Relaxed structures: amorphous SiO2/HfO2 with an oxide layer of 50% V and 50% Yb

Each slab has the added oxide between SiO2 below and HfO2 above. Learned potentials melted, quenched and relaxed it. DFT then relaxed only its middle, for up to 12 steps.

A slab (Hf24O112Si24V4Yb4), relaxed in r2SCAN:
168
Lattice="10.5 0 0 0 10.5 0 0 0 30" pbc="T T F"
O 1.498 8.148 5.388
O 4.139 8.991 5.518
O 9.318 9.075 5.49
O 3.448 6.298 5.808
O 6.758 9.815 5.758
Si 2.994 7.885 5.991
Si 0.307 8.926 6.179
O 0.81 10.486 6.283
Si 5.265 9.789 6.444
Si 8.231 9.89 6.416
O 5.073 0.924 6.619
O 8.931 0.849 6.808
O 4.364 3.748 6.849
O 0.397 2.699 7.061
Si 3.603 5.219 7.069
Si 0.012 1.104 7.171
Si 4.455 2.186 7.455
O 2.082 4.79 7.5
O 2.825 8.132 7.599
O 10.45 8.149 7.598
O 2.952 1.601 7.654
O 5.263 8.869 7.821
O 8.076 9.159 7.849
Si 1.056 3.74 8.169
O 4.382 6.175 8.177
O 8.307 6.559 8.269
Si 9.045 8.014 8.427
Si 4.171 7.804 8.457
O 0.596 0.721 8.669
O 5.297 2.321 8.854
Si 2.056 1.378 8.987
O 6.665 4.502 8.97
O 10.365 4.466 8.976
O 1.807 2.933 9.39
Si 7.553 5.761 9.504
Si 5.893 3.393 9.89
O 4.116 8.054 10.008
O 9.323 8.409 9.981
O 2.665 0.476 10.19
Si 9.927 4.323 10.509
O 6.657 6.745 10.453
O 8.505 0.441 10.568
O 8.617 5.243 10.614
O 6.951 2.609 10.784
O 4.736 4.092 10.791
O 9.596 2.795 10.866
Si 8.832 9.463 11.12
Si 8.296 1.887 11.292
O 0.606 4.942 11.446
Si 3.893 7.73 11.566
O 3.376 6.205 11.747
Si 2.854 0.068 11.761
O 7.503 8.857 11.795
Si 6.771 7.446 11.925
O 2.934 8.951 12.009
Si 4.046 4.749 12.104
O 9.918 9.523 12.306
O 5.273 7.782 12.407
O 3.922 0.991 12.485
O 2.751 3.872 12.636
O 1.506 0.449 12.696
O 8.266 1.8 12.869
V 1.076 4.603 13.114
O 7.521 6.548 13.059
O 5.094 4.789 13.325
O 9.53 4.765 13.471
Si 0.308 10.141 13.488
Yb 2.779 1.943 13.967
O 0.852 3.126 14.018
O 1.344 5.944 14.048
Si 8.348 5.661 14.096
Yb 9.233 2.727 14.37
O 10.18 0.763 14.498
O 0.767 9.005 14.51
O 6.175 2.058 14.887
O 7.492 4.473 14.9
Hf 5.29 4.048 15.166
O 3.72 3.12 15.316
O 8.808 6.491 15.444
O 3.61 0.379 15.535
Yb 0.475 7.3 15.641
O 7.533 9.977 15.998
V 6.885 1.136 16.111
O 4.274 5.779 16.117
O 8.437 1.957 16.34
O 2.878 8.264 16.29
Yb 9.823 0.062 16.513
O 9.946 4.055 16.537
O 5.685 7.913 16.692
V 2.96 10.063 16.81
Hf 8.043 4.669 16.946
V 4.175 7.23 16.911
O 9.675 8.513 16.863
O 1.432 0.216 17.045
O 1.317 5.959 17.049
O 6.173 3.994 17.095
O 1.942 3.253 17.21
Si 0.87 4.449 17.214
Hf 7.758 8.164 17.167
O 5.999 1.382 17.522
O 7.821 6.253 18.083
O 3.891 10.03 18.32
O 9.598 0.586 18.649
O 7.561 9.188 18.712
O 7.993 3.68 18.842
O 4.207 4.378 18.822
O 3.756 7.323 18.753
Hf 5.813 2.966 18.912
O 0.539 4.301 18.883
O 1.19 8.729 18.987
Hf 2.544 3.1 19.11
O 4.057 1.918 19.519
Hf 9.709 2.554 19.485
Si 2.527 8.104 19.603
O 1.167 1.76 19.751
O 6.392 1.286 20.023
Hf 0.472 10.346 20.107
Hf 4.612 0.091 20.206
Hf 7.734 5.513 20.217
Hf 4.348 5.636 20.347
O 6.061 6.552 20.281
O 9.414 6.573 20.311
Hf 7.832 10.375 20.283
Hf 0.554 5.608 20.466
O 2.296 6.762 20.527
O 5.995 4.072 20.689
O 2.852 9.347 20.683
O 2.459 4.207 20.786
O 9.511 9.271 20.827
O 6.036 9.387 20.828
O 9.287 1.368 20.897
O 9.565 4.088 20.858
O 0.767 0.011 22.421
O 4.252 0.003 22.415
O 7.772 0.005 22.42
O 0.768 5.26 22.415
O 4.268 5.256 22.419
O 7.75 5.259 22.42
O 0.762 2.737 22.618
O 4.261 2.727 22.602
O 7.756 2.733 22.608
O 0.767 7.983 22.608
O 4.265 7.979 22.61
O 7.768 7.983 22.618
Hf 2.515 3.85 22.899
Hf 9.509 3.848 22.901
Hf 6.007 3.852 22.903
Hf 2.516 9.101 22.901
Hf 6.015 9.094 22.899
Hf 9.518 9.102 22.907
Hf 0.763 1.264 24.004
Hf 4.259 1.263 23.996
Hf 7.76 1.266 23.998
Hf 0.767 6.516 23.998
Hf 4.264 6.512 24.003
Hf 7.763 6.512 24.004
O 2.516 2.415 24.427
O 6.006 2.413 24.427
O 9.505 2.413 24.426
O 2.516 5.223 24.37
O 6.009 5.22 24.381
O 9.512 5.223 24.367
O 2.514 7.665 24.428
O 6.013 7.662 24.43
O 9.519 7.662 24.43
O 2.511 10.472 24.376
O 6.009 10.472 24.363
O 9.517 10.474 24.378

A slab (Hf24O112Si24V4Yb4), relaxed in r2SCAN:
168
Lattice="10.5 0 0 0 10.5 0 0 0 30" pbc="T T F"
O 9.98 6.447 5.384
O 8.835 9.25 5.405
O 1.002 4.284 5.73
O 8.344 1.584 5.811
Si 9.176 7.733 6.022
O 3.7 4.014 6.148
O 8.813 4.104 6.126
O 4.013 0.08 6.186
Si 10.143 5.045 6.224
O 7.734 7.048 6.215
O 5.351 8.254 6.178
Si 8.335 0.041 6.334
O 2.123 1.965 6.251
O 6.27 3.27 6.396
Si 7.845 2.907 6.647
Si 2.203 3.553 6.556
O 1.362 9.98 6.61
O 6.756 10.362 6.673
Si 2.582 0.539 6.838
O 5.545 5.747 6.766
Si 5.262 9.753 6.802
Si 6.294 7.138 6.896
Si 5.084 4.227 6.964
O 10.095 8.07 7.319
O 9.394 0.018 7.589
Si 0.196 9.522 7.675
O 10.331 5.324 7.827
O 1.98 3.914 8.144
O 7.871 2.614 8.262
O 2.798 0.661 8.437
O 6.611 7.559 8.443
O 4.989 9.603 8.389
O 4.756 4.007 8.534
Si 0.583 4.335 8.873
O 10.26 2.956 9.046
O 0.914 9.46 9.123
Si 6.041 8.738 9.359
Si 8.791 2.526 9.556
Si 2.225 10.206 9.645
O 3.14 8.914 9.802
O 7.41 9.433 9.861
O 8.736 1.079 10.227
Si 4.819 4.05 10.165
O 0.971 5.166 10.206
O 5.374 2.639 10.708
O 8.301 3.586 10.669
O 5.335 8.101 10.664
O 3.312 4.151 10.77
O 5.689 5.225 10.937
Si 7.804 0.001 10.988
Si 3.772 8.149 11.037
O 1.966 0.305 11.133
O 3.08 6.712 11.073
Si 2.279 5.336 11.15
O 6.351 0.487 11.54
Si 5.403 1.679 12.009
Si 8.502 3.57 12.273
O 8.613 10.048 12.318
O 3.909 1.201 12.424
O 3.531 9.024 12.369
Si 6.119 5.512 12.498
Si 2.815 10.486 12.521
O 10.009 4.035 12.576
O 1.819 5.218 12.691
O 8.382 2.101 12.89
O 7.426 4.61 12.851
O 6.604 7.03 12.973
O 5.748 2.463 13.382
Si 0.8 4.248 13.471
O 4.856 5.224 13.498
Si 8.53 0.612 13.581
O 1.689 2.948 13.878
O 2.139 0 13.957
Yb 3.89 3.258 14.227
O 9.161 7.007 14.173
O 7.159 0.371 14.383
O 9.775 0.589 14.543
V 7.619 7.26 14.462
O 0.321 4.907 14.89
Yb 1.04 1.288 15.161
O 4.129 1.392 15.407
Hf 6.152 1.72 15.398
O 6.969 5.97 15.434
O 3.07 4.955 15.507
Hf 4.762 6.162 15.453
O 5.539 3.657 15.698
O 4.271 7.991 15.653
O 7.463 8.547 15.753
V 1.472 4.696 16.208
Yb 3.637 9.978 16.34
O 7.707 2.354 16.616
O 1.321 3.109 16.786
O 5.869 0.131 16.851
O 1.672 0.285 16.912
Yb 6.988 4.399 17.1
O 1.137 5.952 17.248
V 7.146 9.463 17.181
O 5.202 5.772 17.319
O 8.529 10.332 17.546
Hf 8.273 1.811 18.482
O 6.537 8.457 18.51
O 3.709 10.496 18.475
Hf 1.706 1.188 18.692
O 6.311 2.918 18.727
O 8.699 3.86 18.703
O 3.185 7.827 18.764
O 10.261 1.842 18.92
O 3.294 2.501 18.918
O 9.848 6.789 18.936
O 3.106 5.362 19.035
O 6.973 5.804 19.078
Hf 4.777 6.493 19.113
Hf 1.477 6.581 19.212
Hf 5.006 1.324 19.305
O 6.957 0.491 19.479
V 8.458 6.459 19.814
O 1.603 10.331 20.043
O 1.049 4.91 20.204
Hf 10.141 3.473 20.32
Hf 3.11 9.169 20.325
Hf 3.11 3.863 20.384
Hf 6.769 3.993 20.421
O 4.999 5.019 20.503
Hf 6.508 9.271 20.47
O 5.051 7.818 20.73
O 4.828 10.357 20.723
O 1.47 2.535 20.802
O 8.316 2.517 20.815
O 1.69 7.678 20.846
O 8.133 7.876 20.756
O 4.964 2.574 20.889
O 8.637 5.172 20.921
O 3.187 3.711 22.482
O 6.692 3.715 22.485
O 10.189 3.712 22.479
O 3.203 8.965 22.49
O 6.698 8.966 22.495
O 10.194 8.961 22.491
O 3.194 1.189 22.68
O 6.694 1.192 22.686
O 10.194 1.188 22.673
O 3.194 6.441 22.677
O 6.693 6.442 22.684
O 10.194 6.441 22.678
Hf 1.443 2.306 22.964
Hf 4.943 2.307 22.971
Hf 8.445 2.307 22.967
Hf 1.444 7.557 22.972
Hf 4.945 7.558 22.976
Hf 8.445 7.561 22.977
Hf 3.19 4.971 24.064
Hf 6.692 4.972 24.069
Hf 10.191 4.97 24.062
Hf 3.195 10.223 24.071
Hf 6.695 10.224 24.076
Hf 10.196 10.225 24.069
O 1.44 3.681 24.432
O 4.941 3.681 24.438
O 8.443 3.683 24.436
O 1.447 8.932 24.441
O 4.946 8.934 24.446
O 8.446 8.934 24.449
O 1.442 0.874 24.495
O 4.942 0.874 24.5
O 8.449 0.875 24.497
O 1.442 6.121 24.493
O 4.939 6.121 24.5
O 8.444 6.122 24.497

A slab (Hf24O112Si24V4Yb4), relaxed in r2SCAN:
168
Lattice="10.5 0 0 0 10.5 0 0 0 29" pbc="T T F"
O 6.786 10.088 5.051
O 4.285 0.281 5.245
O 1.712 0.873 5.18
O 9.535 0.22 5.256
O 4.627 8.132 5.311
O 7.779 2.079 5.611
O 3.583 2.873 5.603
O 4.343 5.45 5.558
O 2.183 6.984 5.626
Si 5.308 9.598 5.662
Si 8.001 0.454 5.789
Si 3.167 1.306 5.812
O 9.868 6.897 5.936
Si 0.483 0.132 5.991
Si 3.774 6.914 6.022
O 8.024 4.979 6.202
O 0.832 9.074 6.265
Si 4.42 4.039 6.386
Si 0.841 7.464 6.414
Si 7.532 3.424 6.534
O 5.934 3.531 6.593
Si 8.569 6.41 6.825
O 7.524 7.674 7.067
O 5.565 9.463 7.259
O 7.997 10.326 7.318
O 0.487 0.898 7.438
O 3.092 1.121 7.417
O 3.866 6.94 7.667
Si 7.041 9.083 7.821
O 8.294 2.97 7.886
O 3.903 4.361 7.9
O 1.005 6.893 7.938
O 9.058 6.115 8.335
Si 1.804 0.98 8.383
Si 3.947 5.738 8.773
Si 10.444 6.539 9.072
O 1.711 10.052 9.268
O 7.151 9.002 9.396
O 1.806 2.143 9.5
Si 8.022 2.997 9.486
O 5.337 6.148 9.587
O 0.33 5.09 9.663
O 2.846 5.578 9.943
O 6.762 2.128 9.997
O 0.062 7.854 10.022
O 9.51 2.71 10.148
O 7.64 4.441 10.106
Si 1.309 8.925 10.415
O 5.33 0.185 10.486
O 4.08 2.63 10.637
Si 10.421 3.948 10.672
O 2.635 8.001 10.693
Si 6.455 9.549 10.745
Si 5.449 1.75 10.919
Si 2.471 2.408 10.967
Si 5.605 6.739 11.096
Si 2.814 6.504 11.318
O 5.611 8.332 11.334
O 1.272 3.518 11.511
Si 7.811 4.909 11.647
O 7.102 6.357 11.614
O 7.698 10.011 11.707
O 9.497 4.753 11.821
O 0.898 9.556 11.827
O 4.309 6.278 11.959
O 2.406 1.41 12.195
O 1.692 6.137 12.386
O 5.705 1.75 12.508
O 7.2 4.141 12.89
Si 8.364 9.873 13.173
Yb 1.593 0.069 13.439
Yb 0.545 4.871 13.476
O 8.636 8.325 13.523
O 9.669 0.339 13.576
O 7.348 0.098 14.232
O 3.842 10.362 14.241
O 9.511 3.051 14.295
Hf 5.516 1.186 14.371
O 9.428 5.89 14.422
V 8.813 1.564 14.813
Yb 7.741 4.421 14.832
O 4.356 6.375 14.781
Si 8.676 7.302 14.786
O 4.237 2.702 14.942
O 1.882 4.198 14.987
O 7.17 6.739 15.122
O 7.184 2.284 15.265
O 1.753 1.459 15.414
V 2.703 2.89 15.647
V 5.427 6.435 15.954
O 9.475 8.033 15.977
O 1.971 8.566 15.958
Hf 3.724 9.53 16.015
O 6.105 4.726 16.216
O 5.37 0.503 16.334
O 9.529 1.267 16.265
O 5.275 8.284 16.468
Hf 0.474 8.014 17.243
O 2.664 2.989 17.43
O 4.485 6.024 17.517
O 2.891 10.426 17.596
Yb 1.026 1.256 17.653
O 9.806 6.016 17.666
Hf 6.5 1.308 17.823
O 7.641 3.126 17.832
O 0.155 9.877 17.847
O 7.728 10.062 17.826
O 0.101 3.431 17.919
O 1.707 6.39 17.962
O 7.025 6.644 18.063
Hf 6.294 8.62 18.248
Hf 6.081 4.663 18.268
O 5.169 2.735 18.432
V 0.518 4.999 18.478
O 5.378 10.431 18.897
Hf 3.363 6.518 19.225
O 4.634 8.104 19.233
O 9.916 8.072 19.192
O 10.071 1.327 19.342
Hf 3.451 3.142 19.346
Hf 8.608 6.576 19.348
Hf 9.131 10.005 19.282
Hf 8.894 2.962 19.381
Hf 3.498 9.91 19.411
O 2.071 4.703 19.721
O 4.59 4.864 19.666
O 2.497 1.335 19.763
O 7.55 1.383 19.774
O 7.47 4.756 19.817
O 2.26 8.316 19.813
O 9.995 4.92 19.877
O 7.524 8.369 19.868
O 3.41 3.064 21.461
O 8.661 3.06 21.457
O 3.41 6.562 21.46
O 8.659 6.558 21.458
O 3.41 10.061 21.46
O 8.659 10.058 21.458
O 0.881 3.06 21.657
O 6.132 3.059 21.655
O 0.882 6.561 21.655
O 6.131 6.559 21.653
O 0.882 10.061 21.656
O 6.13 10.059 21.654
Hf 1.994 1.311 21.944
Hf 7.244 1.309 21.94
Hf 1.994 4.812 21.944
Hf 7.245 4.809 21.94
Hf 1.996 8.311 21.943
Hf 7.244 8.31 21.941
Hf 4.659 3.059 23.045
Hf 9.907 3.059 23.044
Hf 4.658 6.559 23.044
Hf 9.907 6.559 23.044
Hf 4.658 10.058 23.045
Hf 9.908 10.058 23.045
O 3.36 1.312 23.418
O 8.61 1.312 23.416
O 3.36 4.816 23.42
O 8.61 4.811 23.416
O 3.361 8.312 23.419
O 8.61 8.31 23.416
O 0.552 1.309 23.468
O 5.803 1.309 23.466
O 0.551 4.809 23.466
O 5.803 4.808 23.466
O 0.552 8.31 23.468
O 5.804 8.309 23.464

A slab (Hf24O112Si24V4Yb4), relaxed in r2SCAN:
168
Lattice="10.5 0 0 0 10.5 0 0 0 29" pbc="T T F"
O 10.209 9.089 5.046
O 7.659 10.104 5.037
O 9.969 1.146 5.134
O 5.078 9.391 5.111
O 5.818 1.536 5.151
O 4.571 6.675 5.227
O 2.568 8.235 5.247
O 1.618 2.688 5.397
Si 6.171 0 5.612
O 4.926 4.071 5.598
O 2.42 5.132 5.638
Si 9.177 10.267 5.567
Si 4.148 8.184 5.701
O 7.561 3.459 5.786
Si 1.2 8.951 5.761
O 1.77 10.483 5.772
Si 0.911 1.338 5.903
Si 6.017 2.934 5.99
Si 4.015 5.354 6.015
Si 1.333 4.062 6.231
O 10.188 4.301 6.238
Si 8.727 3.839 6.875
O 0.701 8.116 7.065
O 6.209 0.022 7.242
O 9.097 10.41 7.207
O 4.386 8.223 7.323
O 0.667 1.459 7.502
O 5.759 2.565 7.561
O 4.184 5.686 7.624
O 8.077 5.046 7.736
O 8.884 2.545 7.848
O 1.819 3.884 7.753
Si 9.695 1.157 8.093
Si 5.887 1.155 8.352
Si 4.749 7.035 8.384
O 6.361 6.863 8.594
Si 0.97 7.788 8.599
O 1.408 6.24 8.859
O 4.548 0.765 9.139
Si 7.368 5.679 9.063
Si 1.7 4.66 9.155
O 2.096 8.787 9.172
O 10.09 8.106 9.409
O 7.072 1.27 9.472
O 9.845 0.723 9.601
O 4.109 7.344 9.846
O 3.087 4.348 9.942
O 6.477 4.68 9.991
O 0.522 4.027 10.072
O 8.476 6.238 10.112
Si 3.021 8.397 10.449
Si 9.127 7.629 10.606
Si 4.282 0.653 10.733
Si 7.121 1.356 11.101
O 3.28 1.845 11.104
O 7.936 8.624 11.1
O 3.67 9.723 11.06
Si 9.959 0.671 11.198
Si 3.284 3.46 11.29
Si 6.29 4.163 11.514
O 5.701 0.7 11.551
O 2.068 7.84 11.635
O 0.27 9.848 11.599
O 8.412 0.624 11.733
O 0.205 1.969 11.736
O 7.218 2.864 11.664
Si 0.493 3.559 11.656
O 4.763 3.788 11.815
O 10.051 7.386 11.981
O 2.017 3.78 12.237
O 9.915 4.386 12.437
Si 0.763 8.504 12.363
O 5.433 7.904 12.521
O 6.675 5.254 12.702
V 7.037 8.702 12.713
O 3.939 5.829 13.319
V 5.412 6.407 13.459
Yb 9.188 5.837 13.595
O 7.813 7.552 13.646
O 6.719 9.851 13.845
O 0.923 8.821 13.9
O 0.043 6.696 15.012
O 5.762 6.63 15.177
O 8.838 4.631 15.372
O 0.287 2.044 15.514
O 6.08 2.862 15.681
Hf 0.882 8.462 15.872
O 4.812 0.065 16.038
Yb 6.223 8.815 16.088
O 1.892 10.356 16.125
Yb 6.874 4.989 16.156
O 2.491 7.43 16.213
O 7.257 0.235 16.378
V 0.447 0.921 16.648
V 5.886 1.457 16.56
Hf 10.043 5.67 16.602
O 8.154 6.71 16.609
O 9.896 9.998 16.575
O 10.449 7.551 17.633
O 4.622 8.543 17.618
Hf 3.396 10.335 17.597
O 4.369 1.866 17.672
O 1.358 5.192 17.827
O 9.687 1.647 18.041
O 4.026 5.191 17.962
O 1.749 1.447 18.058
O 6.809 1.78 18.131
Hf 2.958 6.933 18.082
Yb 2.789 3.461 18.235
O 6.659 5.383 18.191
O 7.22 8.734 18.155
Hf 8.162 0.194 18.253
O 9.275 5.053 18.449
O 2.116 8.887 18.353
Hf 8.121 6.821 18.635
O 4.409 10.454 19.427
O 9.655 10.128 19.507
Hf 5.328 5.164 19.645
Hf 0.49 8.615 19.566
Hf 5.544 8.717 19.562
Hf 0.42 1.427 19.651
Hf 5.472 1.85 19.689
Hf 0.314 5.351 19.655
O 4.344 7.066 19.683
O 4.136 3.405 19.839
O 1.205 3.416 19.948
O 6.914 0.049 20.034
O 1.687 6.842 19.973
O 9.613 7.066 20.005
O 6.653 3.469 20.18
O 6.794 7.002 20.153
O 1.538 10.425 20.219
O 0.377 1.701 21.746
O 5.627 1.703 21.75
O 0.382 5.204 21.748
O 5.63 5.201 21.749
O 0.38 8.705 21.748
O 5.63 8.704 21.75
O 2.905 1.703 21.948
O 8.156 1.702 21.945
O 2.909 5.201 21.946
O 8.158 5.202 21.943
O 2.908 8.703 21.946
O 8.157 8.702 21.952
Hf 1.795 3.452 22.233
Hf 7.044 3.452 22.232
Hf 1.796 6.952 22.232
Hf 7.046 6.952 22.234
Hf 1.794 10.451 22.231
Hf 7.045 10.452 22.235
Hf 4.38 1.702 23.337
Hf 9.631 1.701 23.333
Hf 4.382 5.2 23.336
Hf 9.631 5.201 23.334
Hf 4.382 8.702 23.335
Hf 9.634 8.701 23.337
O 0.427 3.451 23.703
O 5.677 3.451 23.706
O 0.429 6.953 23.704
O 5.679 6.95 23.706
O 0.43 10.453 23.705
O 5.678 10.454 23.708
O 3.235 3.453 23.761
O 8.486 3.452 23.756
O 8.488 6.949 23.76
O 3.238 6.953 23.758
O 3.237 10.452 23.759
O 8.488 10.454 23.761

A slab (Hf24O112Si24V4Yb4), relaxed in r2SCAN:
168
Lattice="10.5 0 0 0 10.5 0 0 0 30" pbc="T T F"
O 7.376 3.233 5.154
O 6.539 0.26 5.563
Si 7.037 1.801 5.94
O 9.09 5.178 6.055
O 6.461 5.6 6.109
Si 7.638 4.477 6.195
O 8.537 1.467 6.467
O 10.352 9.984 6.524
O 4.227 7.091 6.568
O 6.605 8.215 6.627
O 0.634 2.072 6.748
O 5.668 2.308 6.679
O 10.481 7.232 6.783
Si 6.073 9.755 6.779
Si 5.798 6.813 6.938
O 4.453 9.65 6.916
O 2.06 8.692 7.05
Si 9.944 0.983 7.054
O 3.15 3.108 7.145
O 0.946 4.693 7.156
Si 10.15 5.696 7.18
Si 0.469 8.68 7.3
Si 3.575 8.362 7.386
Si 1.544 3.213 7.486
O 7.687 3.846 7.693
Si 4.573 2.698 7.805
O 6.627 10.364 8.195
O 5.784 6.479 8.545
O 9.738 0.863 8.655
O 5.279 3.87 8.72
O 9.519 5.755 8.673
O 4.537 1.378 8.761
O 0.088 8.867 8.882
O 3.736 7.984 8.975
O 1.504 2.949 9.073
Si 6.876 3.673 9.078
Si 5.978 0.838 9.327
O 6.957 2.123 9.593
Si 10.493 10.326 9.632
Si 4.788 6.995 9.724
O 1.441 0.504 9.986
O 7.455 4.766 10.098
Si 8.841 5.635 10.139
Si 1.775 2.043 10.391
O 4.061 5.843 10.595
O 5.779 0.006 10.71
O 8.604 7.101 10.768
O 5.639 7.863 10.756
O 9.62 10.245 10.96
O 3.257 2.133 11.081
O 9.728 4.779 11.17
O 0.811 2.71 11.515
O 1.713 5.281 11.604
Si 5.919 9.179 11.623
Si 0.518 4.241 11.981
Si 3.248 5.584 11.983
O 7.393 8.976 12.217
Si 8.439 7.727 12.272
Si 10.02 10.044 12.51
Si 3.728 2.537 12.585
O 3.777 4.177 12.667
O 1.107 10.385 12.663
O 3.356 6.998 12.844
O 9.814 8.447 12.792
O 4.892 9.168 12.898
O 5.247 2.05 12.965
O 8.014 6.584 13.297
O 9.206 0.496 13.488
O 0.148 4.259 13.526
O 2.815 1.659 13.643
Si 3.861 8.267 13.751
Si 1.94 0.325 13.961
O 7.533 3.289 14.089
Yb 8.847 4.93 14.11
O 2.799 9.419 14.343
V 6.232 2.269 14.424
O 2.676 5.202 14.86
O 6.882 0.854 15.058
O 4.381 7.578 15.17
O 1.011 0.453 15.296
Yb 9.058 0.717 15.454
O 5.292 3.019 15.672
V 3.159 6.321 15.892
O 9.258 5.273 16.202
O 1.833 7.317 16.268
O 9.634 9.271 16.297
O 9.015 2.626 16.588
Yb 1.692 9.406 16.656
V 8.69 4.136 17.267
O 3.816 5.439 17.299
O 3.633 9.894 17.314
O 7.352 7.499 17.352
Hf 4.76 3.561 17.497
O 6.997 4.538 17.488
Yb 5.524 8.952 17.475
V 8.697 8.653 17.588
O 7.408 10.096 17.573
O 3.288 2.4 17.831
O 9.81 7.465 18.215
O 1.464 0.184 18.49
O 5.206 7.281 18.805
Hf 3.596 0.714 18.942
O 5.741 2.295 18.868
O 9.299 4.67 18.912
Hf 6.805 6.112 18.965
O 1.948 7.472 19.048
O 9.178 9.761 19.113
O 8.831 1.941 19.23
O 5.365 10.251 19.162
O 5.163 4.779 19.257
O 1.898 4.922 19.299
Hf 7.084 0.756 19.464
Hf 0.294 6.191 19.491
Hf 10.486 0.791 19.595
Hf 3.583 6.234 19.557
O 7.856 7.277 20.118
O 3.608 2.382 20.513
O 0.386 2.434 20.629
Hf 5.438 3.386 20.726
Hf 8.848 3.482 20.686
O 3.059 10.313 20.703
Hf 2.036 3.59 20.788
O 7.204 4.802 20.822
Hf 2.013 8.656 20.773
Hf 8.91 8.71 20.84
O 0.145 7.586 20.9
O 7.119 2.288 21.013
O 3.482 7.457 21.077
O 7.454 10.159 21.1
O 0.043 4.912 21.166
O 3.662 4.861 21.223
O 0.137 10.152 21.195
O 1.901 3.75 22.822
O 5.395 3.751 22.82
O 8.898 3.755 22.816
O 1.895 9.001 22.818
O 5.404 9.002 22.816
O 8.894 9.003 22.819
O 1.897 1.026 23.018
O 5.4 1.026 23.012
O 8.898 1.031 23.003
O 1.9 6.276 23.014
O 5.398 6.278 23.01
O 8.897 6.279 23.011
Hf 0.147 5.165 23.301
Hf 3.648 5.161 23.306
Hf 7.147 5.163 23.301
Hf 0.145 10.413 23.302
Hf 3.647 10.414 23.301
Hf 7.15 10.411 23.301
Hf 1.898 2.499 24.406
Hf 5.4 2.496 24.403
Hf 8.898 2.498 24.398
Hf 1.898 7.747 24.401
Hf 5.399 7.747 24.401
Hf 8.897 7.748 24.402
O 0.143 1.35 24.829
O 3.649 1.348 24.829
O 7.152 1.347 24.826
O 0.146 3.791 24.773
O 3.647 3.789 24.78
O 7.146 3.788 24.771
O 0.148 6.599 24.827
O 3.65 6.6 24.829
O 7.146 6.597 24.828
O 0.143 9.041 24.774
O 3.648 9.04 24.77
O 7.147 9.04 24.777
